Relaxed structures from a DFT study of anatase TiO2 with 1 Mg for Ti and 2 interstitial H in 16 formula units; lowest arrangement found, stress-free

They can include metastable forms, forms that only their symmetry keeps from distorting, and reference structures, such as a clean host or a free molecule. Many lattices were held, and may come from another functional. Learned potentials proposed many of the starting structures, and made any amorphous part.

A crystal, started in the anatase structure (2 H, 1 Mg, 32 O and 15 Ti atoms), loosely relaxed in PBEsol with the lattice free:
50
Lattice="7.5423 -0.0072 0.0032 -0.0072 7.6114 0.009 0.0041 0.0112 9.5541" pbc="T T T"
Ti 3.853 0.084 0.037
Ti 3.839 3.723 0.039
Ti 0.067 3.807 0.041
Ti 0.049 7.605 0.035
H 2.45 5.712 0.215
O 3.822 1.902 0.303
O 3.432 5.715 0.324
O 7.512 1.891 0.439
O 0.197 5.716 0.431
O 3.95 0.077 1.925
O 3.839 3.728 1.925
O 0.095 3.797 2.003
O 7.479 7.595 2.032
Ti 0.048 1.92 2.406
Ti 3.813 1.896 2.428
Mg 3.784 5.741 2.431
Ti 0.153 5.751 2.457
H 5.65 4.384 2.641
O 1.925 1.854 2.809
O 5.719 5.358 2.791
O 5.717 2.002 2.855
O 1.895 5.715 2.885
O 0.05 1.919 4.408
O 3.814 1.919 4.389
O 0.006 5.804 4.408
O 3.83 5.775 4.528
Ti 1.926 1.92 4.822
Ti 5.715 1.926 4.826
Ti 1.95 5.737 4.832
Ti 5.65 5.734 4.908
O 1.92 0.029 5.225
O 5.71 0.033 5.218
O 1.908 3.831 5.21
O 5.716 3.809 5.241
O 1.924 1.927 6.777
O 5.7 1.916 6.823
O 1.898 5.73 6.833
O 5.71 5.722 6.807
Ti 1.93 0.027 7.182
Ti 5.688 0.028 7.186
Ti 1.925 3.826 7.177
Ti 5.691 3.809 7.199
O 0.034 0.046 7.61
O 3.815 0.035 7.563
O 0.031 3.803 7.612
O 3.815 3.811 7.567
O 1.921 0.086 9.179
O 1.921 3.75 9.165
O 5.689 3.944 9.211
O 5.682 7.482 9.188

A crystal, started in the anatase structure (2 H, 1 Mg, 32 O and 15 Ti atoms), loosely relaxed in PBEsol with the lattice free:
50
Lattice="7.541 -0.0076 0.0118 -0.0076 7.6145 -0.012 0.0148 -0.0148 9.5514" pbc="T T T"
Ti 3.832 0.067 0.017
Ti 3.821 3.705 0.013
Ti 0.025 3.807 0.004
Ti 0.002 7.603 0.005
H 2.449 5.696 0.186
O 3.813 1.889 0.277
O 3.431 5.697 0.281
O 7.467 1.897 0.42
O 0.111 5.699 0.4
O 3.871 0.063 1.899
O 3.742 3.714 1.905
O 7.484 -0.005 1.987
O 0.123 3.805 1.998
Ti 3.796 1.891 2.406
Ti 7.536 1.872 2.39
Mg 3.795 5.672 2.393
Ti 7.453 5.656 2.433
H 1.924 7.076 2.671
O 1.893 1.764 2.802
O 5.682 1.945 2.819
O 5.702 5.681 2.823
O 1.879 6.098 2.794
O 0.015 1.883 4.381
O 3.784 1.872 4.367
O 0.043 5.601 4.364
O 3.763 5.626 4.492
Ti 1.887 1.867 4.792
Ti 5.676 1.872 4.812
Ti 5.634 5.667 4.777
Ti 1.94 5.674 4.891
O 1.89 3.764 5.187
O 5.676 3.762 5.203
O 1.873 7.598 5.207
O 5.682 7.575 5.172
O 1.902 1.879 6.773
O 5.68 1.866 6.776
O 1.887 5.685 6.799
O 5.7 5.676 6.763
Ti 5.67 3.787 7.146
Ti 5.665 7.565 7.131
Ti 1.907 0.002 7.185
Ti 1.91 3.749 7.169
O 3.795 -0.011 7.539
O 3.796 3.76 7.538
O 0.014 0.003 7.583
O 0.011 3.758 7.581
O 1.9 3.723 9.133
O 5.661 7.445 9.148
O 1.897 0.03 9.165
O 5.666 3.906 9.183

A crystal, started in the anatase structure (MgTi15H2O32), loosely relaxed in PBEsol with the lattice free:
{"group": "C2", "cell": {"a": 10.741, "b": 10.738, "c": 9.517, "beta": 90.19}, "sites": [["H", "4c", 0.0884, 0.833, 0.2683], ["Mg", "2b", 0, 0.7444, 0.5], ["O", "4c", 0.0024, 0.9989, 0.7928], ["O", "4c", 0.0054, 0.2495, 0.2905], ["O", "4c", 0.0064, 0.5035, 0.7904], ["O", "4c", 0.0239, 0.7683, 0.2794], ["O", "4c", 0.1232, 0.3696, 0.9581], ["O", "4c", 0.1241, 0.3681, 0.5444], ["O", "4c", 0.1241, 0.1222, 0.0436], ["O", "4c", 0.1245, 0.1194, 0.4581], ["O", "4c", 0.1263, 0.6102, 0.4499], ["O", "4c", 0.1264, 0.6185, 0.0398], ["O", "4c", 0.1268, 0.8715, 0.9636], ["O", "4c", 0.1336, 0.8695, 0.552], ["O", "4c", 0.2411, 0.7382, 0.7908], ["O", "4c", 0.2432, 0.9877, 0.2929], ["O", "4c", 0.2456, 0.2422, 0.7925], ["O", "4c", 0.249, 0.9953, 0.7216], ["Ti", "2a", 0, 0.4983, 0], ["Ti", "2a", 0, 0.9955, 0], ["Ti", "2b", 0, 0.2456, 0.5], ["Ti", "4c", 0.1233, 0.1192, 0.2496], ["Ti", "4c", 0.1248, 0.3677, 0.7513], ["Ti", "4c", 0.1277, 0.6111, 0.2523], ["Ti", "4c", 0.1332, 0.872, 0.7503], ["Ti", "4c", 0.2491, 0.7445, 0.0016], ["Ti", "4c", 0.2492, 0.9935, 0.4987]]}

A crystal, started in the anatase structure (2 H, 1 Mg, 32 O and 15 Ti atoms), loosely relaxed in PBEsol with the lattice free:
50
Lattice="7.5583 -0.0048 -0.011 -0.0048 7.6068 0.0029 -0.0137 0.0037 9.5462" pbc="T T T"
Ti 3.762 3.805 0.008
Ti 3.776 7.59 0.016
H 1.315 5.699 0.198
O 0.04 1.867 0.343
O 0.332 5.722 0.297
O 3.832 1.897 0.391
O 3.675 5.699 0.399
O 7.535 3.733 1.889
O 3.875 0.002 1.961
O 7.213 0.028 1.952
O 3.73 3.788 1.981
H 6.236 7.562 2.122
Ti 3.777 1.901 2.37
Ti 0.009 2.008 2.432
Mg 0.013 5.662 2.421
Ti 3.763 5.686 2.446
O 1.867 1.795 2.764
O 5.645 1.933 2.804
O 5.612 5.691 2.822
O 1.931 5.789 2.84
O 3.757 1.913 4.361
O -0.007 1.959 4.372
O 3.772 5.692 4.425
O -0.006 5.68 4.51
Ti 1.859 5.715 4.734
Ti 5.701 5.696 4.718
Ti 1.886 1.915 4.8
Ti 5.637 1.923 4.79
O 1.889 0.009 5.188
O 5.657 0.011 5.157
O 1.904 3.803 5.179
O 5.636 3.799 5.184
O 1.896 1.906 6.743
O 5.644 1.903 6.753
O 1.886 5.711 6.814
O 5.657 5.709 6.775
Ti 1.895 3.817 7.132
Ti 5.654 3.828 7.124
Ti 1.92 7.59 7.115
Ti 5.625 7.583 7.086
O -0.011 0.058 7.523
O -0.012 3.763 7.54
O 3.779 0.025 7.55
O 3.78 3.79 7.571
O 1.895 0.036 9.142
O 1.886 3.767 9.131
O 5.667 7.492 9.135
O 5.677 3.891 9.161
Ti 7.526 0.069 9.388
Ti 7.515 3.685 9.494

A crystal, started in the anatase structure (2 H, 1 Mg, 32 O and 15 Ti atoms), loosely relaxed in PBEsol with the lattice free:
50
Lattice="7.6166 -0.0121 0.0094 -0.0121 7.5562 0.003 0.0117 0.0038 9.5346" pbc="T T T"
Ti -0.005 3.75 0.009
Ti 3.786 3.756 0.028
Ti 3.915 7.499 0.094
Ti 7.529 7.489 0.188
O 3.861 1.882 0.435
O 0.134 5.685 0.392
O 3.675 5.67 0.441
O 7.562 1.895 0.467
O 3.813 3.779 2.011
O 7.586 3.792 2.029
O 7.547 -0.01 2.059
O 3.849 7.548 2.056
Ti 3.794 1.896 2.443
Ti 0.006 1.944 2.466
Ti 0.03 5.647 2.486
Ti 3.776 5.652 2.464
O 1.89 1.89 2.764
O 5.705 1.913 2.835
O 5.7 5.646 2.828
O 1.892 5.668 2.802
O 3.801 1.915 4.387
O 7.598 1.889 4.414
O 3.8 5.641 4.41
O 7.599 5.661 4.401
Ti 1.898 1.849 4.837
Ti 5.683 1.912 4.787
Ti 5.685 5.661 4.774
Ti 1.887 5.692 4.864
O 1.922 7.552 5.075
O 5.647 0.001 5.202
O 1.913 3.776 5.152
O 5.693 3.788 5.214
O 1.894 1.928 6.736
O 5.678 1.9 6.787
O 1.814 5.611 6.76
O 5.818 5.677 6.792
Ti 1.924 3.774 7.132
Ti 5.588 7.532 7.144
Ti 5.713 3.782 7.205
Mg 1.945 7.532 7.166
H 0.055 1.258 7.432
O 7.574 0.276 7.608
O 7.608 3.681 7.611
O 3.82 3.818 7.591
O 3.862 7.505 7.685
O 1.912 3.667 9.17
O 5.715 3.853 9.183
O 5.74 7.445 9.236
O 1.905 0.284 9.308
H 1.923 1.27 9.378

A crystal, started in the anatase structure (2 H, 1 Mg, 32 O and 15 Ti atoms), relaxed in PBEsol with the lattice free:
50
Lattice="7.5432 0.0013 0.0076 0.0013 7.5329 0.0138 0.0095 0.0171 9.6128" pbc="T T T"
O 3.7 5.661 0.309
O 3.688 1.83 0.409
O 7.538 1.859 0.431
O 0.013 5.645 0.414
O 3.621 3.714 1.943
O 4.308 0.014 1.987
H 5.304 0.024 1.993
O 0.178 3.748 1.983
O 7.194 7.508 2.011
Ti 0.005 1.892 2.394
Ti 3.731 1.962 2.352
Mg 3.759 5.648 2.402
Ti 0.105 5.666 2.436
H 5.664 4.181 2.746
O 1.889 1.654 2.781
O 5.664 2.157 2.823
O 5.687 5.169 2.822
O 1.852 5.841 2.839
O 3.765 1.899 4.377
O 7.547 1.875 4.372
O 7.514 5.709 4.391
O 3.788 5.68 4.502
Ti 1.893 1.881 4.799
Ti 5.646 1.916 4.795
Ti 1.91 5.668 4.793
Ti 5.604 5.652 4.897
O 1.876 0.011 5.236
O 5.665 0.023 5.192
O 1.858 3.773 5.183
O 5.684 3.758 5.269
O 1.872 1.891 6.77
O 5.644 1.884 6.802
O 1.859 5.651 6.802
O 5.65 5.654 6.818
Ti 5.664 0.026 7.185
Ti 1.875 3.774 7.19
Ti 5.643 3.751 7.249
Ti 1.859 7.531 7.195
O 3.761 3.76 7.607
O 7.527 3.765 7.637
O 3.759 7.536 7.605
O 7.536 7.54 7.619
O 5.657 0.022 9.139
O 1.855 0.022 9.193
O 1.866 3.751 9.159
O 5.646 3.755 9.235
Ti 3.754 7.494 9.52
Ti 3.732 3.806 9.615
Ti 7.55 3.781 9.617
Ti 7.519 7.531 9.603

A crystal, started in the anatase structure (2 H, 1 Mg, 32 O and 15 Ti atoms), relaxed in r2SCAN+rVV10 with the lattice free:
50
Lattice="7.5588 0.001 0.0095 0.001 7.549 0.0124 0.0119 0.0155 9.5683" pbc="T T T"
O 3.709 5.672 0.307
O 3.711 1.835 0.405
O 7.547 1.864 0.422
O 0.018 5.654 0.4
O 3.628 3.726 1.947
O 4.277 0.004 2.003
H 5.255 0.013 2.017
O 0.177 3.755 1.982
O 7.246 7.523 2.008
Ti 3.738 1.971 2.344
Ti 0.009 1.892 2.382
Ti 0.119 5.678 2.423
Mg 3.759 5.653 2.391
H 5.671 4.248 2.694
O 1.895 1.654 2.763
O 5.677 2.128 2.801
O 5.695 5.219 2.779
O 1.865 5.857 2.819
O 0.006 1.879 4.352
O 3.773 1.911 4.368
O 7.533 5.708 4.374
O 3.8 5.677 4.481
Ti 1.898 1.881 4.779
Ti 5.659 1.917 4.77
Ti 1.931 5.676 4.771
Ti 5.625 5.661 4.871
O 5.673 0.019 5.159
O 1.863 3.778 5.154
O 5.698 3.765 5.234
O 1.886 7.556 5.219
O 1.879 1.892 6.748
O 5.66 1.886 6.778
O 1.869 5.661 6.778
O 5.667 5.665 6.789
Ti 5.679 0.025 7.154
Ti 1.881 3.779 7.156
Ti 5.658 3.756 7.214
Ti 1.863 7.544 7.164
O 3.773 3.768 7.565
O 7.546 3.77 7.595
O 3.768 7.551 7.567
O 7.553 7.555 7.578
O 1.875 3.752 9.123
O 5.671 7.561 9.121
O 1.863 0.022 9.161
O 5.66 3.766 9.199
Ti 3.76 7.509 9.48
Ti 3.743 3.821 9.571
Ti 7.57 3.787 9.573
Ti 7.534 7.544 9.565

A crystal, started in the anatase structure (2 H, 1 Mg, 32 O and 15 Ti atoms), relaxed in LDA with the lattice free:
50
Lattice="7.4789 0.0015 0.0071 0.0015 7.4671 0.0123 0.0088 0.0153 9.5271" pbc="T T T"
Ti 3.688 3.755 0.01
O 3.669 5.614 0.316
O 0.001 1.842 0.418
O 3.651 1.818 0.404
O 0.012 5.598 0.409
O 3.573 3.685 1.936
O 4.301 0.02 1.967
H 5.308 0.02 1.973
O 0.189 3.716 1.967
O 7.087 7.446 1.994
Ti 3.703 1.939 2.337
Ti 0.003 1.872 2.373
Ti 0.095 5.612 2.407
Mg 3.732 5.605 2.38
H 5.608 4.101 2.726
O 1.869 1.623 2.753
O 5.614 2.177 2.795
O 5.639 5.096 2.797
O 1.835 5.81 2.801
O 3.733 1.873 4.338
O 7.479 1.853 4.335
O 7.45 5.662 4.35
O 3.756 5.635 4.45
Ti 1.895 5.62 4.739
Ti 1.873 1.862 4.754
Ti 5.598 1.898 4.757
Ti 5.563 5.599 4.841
O 5.618 0.021 5.14
O 1.841 3.739 5.128
O 1.858 0.01 5.186
O 5.637 3.727 5.22
O 1.856 1.874 6.711
O 5.592 1.869 6.741
O 1.844 5.601 6.737
O 5.6 5.604 6.757
Ti 5.61 0.021 7.118
Ti 1.859 3.742 7.123
Ti 1.847 7.464 7.132
Ti 5.591 3.722 7.186
O 3.727 3.729 7.539
O 3.726 7.467 7.535
O 7.47 7.472 7.549
O 7.462 3.732 7.566
O 1.84 0.021 9.115
O 5.606 0.027 9.059
O 1.85 3.72 9.078
O 5.596 3.719 9.16
Ti 3.726 7.43 9.446
Ti 7.486 3.746 9.531
Ti 7.455 7.467 9.51
